Relaxed crystal structures

CdPt3O6 (Cmmm), relaxed in r2SCAN+U:
{"group": "Cmmm", "cell": {"a": 7.224, "b": 10.195, "c": 3.188}, "sites": [["Cd", "2a", 0, 0, 0], ["Pt", "2b", 0.5, 0, 0], ["Pt", "4f", 0.25, 0.25, 0.5], ["O", "4j", 0, 0.1624, 0.5], ["O", "8p", 0.2061, 0.3705, 0]]}

MgPt3O6 (Cmmm), relaxed in r2SCAN+U:
{"group": "Cmmm", "cell": {"a": 7.094, "b": 9.91, "c": 3.187}, "sites": [["Mg", "2a", 0, 0, 0], ["Pt", "2b", 0.5, 0, 0], ["Pt", "4f", 0.25, 0.25, 0.5], ["O", "4j", 0, 0.1482, 0.5], ["O", "8p", 0.2129, 0.3727, 0]]}

NaNiO2 (C2/m), relaxed in r2SCANh:
{"group": "C2/m", "cell": {"a": 5.318, "b": 2.807, "c": 5.553, "beta": 110.87}, "sites": [["Na", "2a", 0, 0, 0], ["Ni", "2d", 0, 0.5, 0.5], ["O", "4i", 0.2126, 0, 0.6964]]}
